Relaxed surfaces of AlLi3As2 (Cmce)

Miller indices refer to the conventional cell with roughly a = 11.9 Å, b = 12.1 Å, c = 6.0 Å. A slab's termination, or an adsorbate's site, needn't be the most stable one. Unless it was free, the lattice is the bulk crystal's, which may come from another functional.

A (221) slab (12 Al, 24 As and 36 Li atoms), relaxed in r2SCAN:
72
Lattice="8.4762 0 0 0.1691 14.6757 0 0 0 22.9541" pbc="T T F"
Li 7.527 0.497 7.068
Li 5.476 11.618 7.059
Li 5.423 4.192 7.183
Li 7.617 7.934 7.153
Li 3.336 8.05 7.38
Li 1.307 11.737 7.39
Al 3.227 0.676 7.622
Al 1.207 4.296 7.654
As 1.172 1.874 7.841
As 7.618 5.37 7.76
As 5.365 1.635 7.919
As 5.537 9.222 7.909
As 3.271 5.488 8.047
As 7.565 12.785 8.039
As 3.463 13.029 8.04
As 1.184 9.329 8.149
Li 5.592 6.733 8.771
Li 1.083 6.848 8.825
Al 7.478 10.368 8.827
Li 7.375 2.994 8.915
Li 3.466 10.48 8.892
Al 5.622 13.989 8.95
Li 3.436 3.108 9.004
Li 1.159 14.078 9.054
Li 7.615 5.44 10.438
Li 5.419 9.068 10.528
Li 5.27 1.833 10.602
Al 3.226 5.557 10.576
Al 1.262 9.179 10.626
Li 1.186 1.948 10.656
Li 7.672 12.773 10.667
Li 3.288 12.921 10.72
As 7.631 10.257 11.329
As 5.369 6.51 11.388
As 1.245 6.799 11.425
As 5.544 14.074 11.427
As 7.4 2.986 11.529
As 3.27 10.387 11.527
As 3.276 3.274 11.566
As 1.184 14.203 11.625
Li 5.526 11.54 12.234
Al 7.383 0.606 12.328
Li 7.46 7.837 12.298
Li 1.143 11.687 12.287
Li 3.226 0.717 12.426
Al 5.419 4.228 12.378
Li 3.375 7.952 12.352
Li 1.03 4.345 12.516
Li 7.655 10.382 13.901
Li 5.209 6.676 13.95
Li 1.27 6.79 14.039
Al 3.193 10.471 14.004
Li 7.562 2.937 14.129
Li 5.348 13.981 14.062
Al 1.336 14.092 14.127
Li 3.054 3.052 14.183
As 7.462 0.455 14.805
As 5.374 4.296 14.907
As 5.352 11.431 14.914
As 1.25 11.675 14.916
As 3.108 0.563 15.045
As 3.28 8.149 15.036
As 7.473 7.911 15.113
As 1.027 4.415 15.194
Al 7.438 5.489 15.3
Al 5.418 9.109 15.332
Li 5.31 1.735 15.574
Li 7.507 12.723 15.564
Li 1.028 1.85 15.801
Li 3.222 5.593 15.772
Li 1.118 9.288 15.886
Li 3.339 12.842 15.895

A (010) slab (8 Al, 16 As and 24 Li atoms), relaxed in r2SCAN:
48
Lattice="5.9908 0 0 0 11.8669 0 0 0 25.9941" pbc="T T F"
Li 4.105 3.167 7.732
Li 4.895 9.109 7.725
Li 1.412 5.858 7.79
Li 1.603 11.822 7.779
As 4.756 5.664 8.408
As 1.45 8.643 8.446
As 4.238 11.604 8.406
As 1.555 2.715 8.452
Li 5.963 1.17 9.885
Al 3.011 1.303 9.943
Al 0.048 4.124 9.914
Li 3.033 7.102 9.882
Al 5.986 7.236 9.937
Al 2.954 10.057 9.908
Li 3.037 4.309 9.989
Li 5.959 10.243 9.983
As 4.524 2.712 11.359
As 1.327 5.691 11.36
As 4.471 8.647 11.353
As 1.677 11.624 11.359
Li 0.092 1.212 12.876
Li 2.904 4.208 12.885
Li 2.913 7.147 12.872
Li 0.099 10.14 12.882
Li 3.095 1.217 13.021
Li 5.908 4.212 13.03
Li 5.899 7.152 13.018
Li 3.088 10.146 13.027
As 1.476 2.711 14.55
As 4.323 5.669 14.543
As 1.528 8.645 14.545
As 4.672 11.601 14.544
Li 2.964 1.116 15.921
Li 0.041 7.05 15.916
Al 5.949 1.3 15.995
Al 2.991 4.123 15.963
Li 0.037 4.256 16.019
Al 3.044 7.234 15.991
Al 0.015 10.056 15.961
Li 2.967 10.188 16.017
As 4.445 2.715 17.455
As 1.761 5.692 17.496
As 4.55 8.646 17.452
As 1.243 11.622 17.498
Li 4.406 5.488 18.119
Li 4.591 11.402 18.123
Li 1.894 2.257 18.177
Li 1.109 8.191 18.175

A (110) slab (8 Al, 16 As and 24 Li atoms), relaxed in r2SCAN:
48
Lattice="5.9908 0 0 0 8.4762 0 0 0 29.0333" pbc="T T F"
Li 5.952 3.281 6.852
As 1.737 5.182 6.989
As 1.464 1.08 7.135
Li 0.322 7.25 7.194
Li 3.023 7.387 7.23
Al 2.636 3.132 7.598
Al 0.016 1.087 9.142
As 4.511 3.097 9.126
Li 0.166 5.18 9.102
As 4.72 7.438 9.237
Li 3.001 0.92 9.302
Li 3.085 5.399 9.273
As 1.278 1.024 11.291
Li 2.87 3.134 11.285
Li 2.996 7.5 11.272
Li 5.878 3.251 11.419
As 1.499 5.385 11.416
Al 0.003 7.378 11.382
Li 2.882 1.074 13.383
Al 2.993 5.418 13.408
As 4.493 7.416 13.382
Li 5.876 1.19 13.508
As 4.276 3.297 13.5
Li 0 5.296 13.534
Li 0 3.349 15.499
As 1.715 5.349 15.534
Li 0.115 7.455 15.525
Al 2.997 3.228 15.625
As 1.497 1.229 15.651
Li 3.109 7.572 15.65
As 4.492 3.261 17.618
Li 0.113 5.394 17.614
Al 5.987 1.267 17.651
Li 3.121 5.511 17.748
As 4.712 7.621 17.742
Li 2.995 1.145 17.762
Li 2.99 7.726 19.732
As 1.271 1.207 19.797
Li 2.905 3.247 19.76
Li 5.824 3.465 19.932
As 1.48 5.548 19.907
Al 5.974 7.559 19.891
Al 3.355 5.513 21.435
Li 2.967 1.258 21.803
Li 5.668 1.395 21.839
As 4.527 7.565 21.899
As 4.254 3.463 22.044
Li 0.039 5.365 22.182
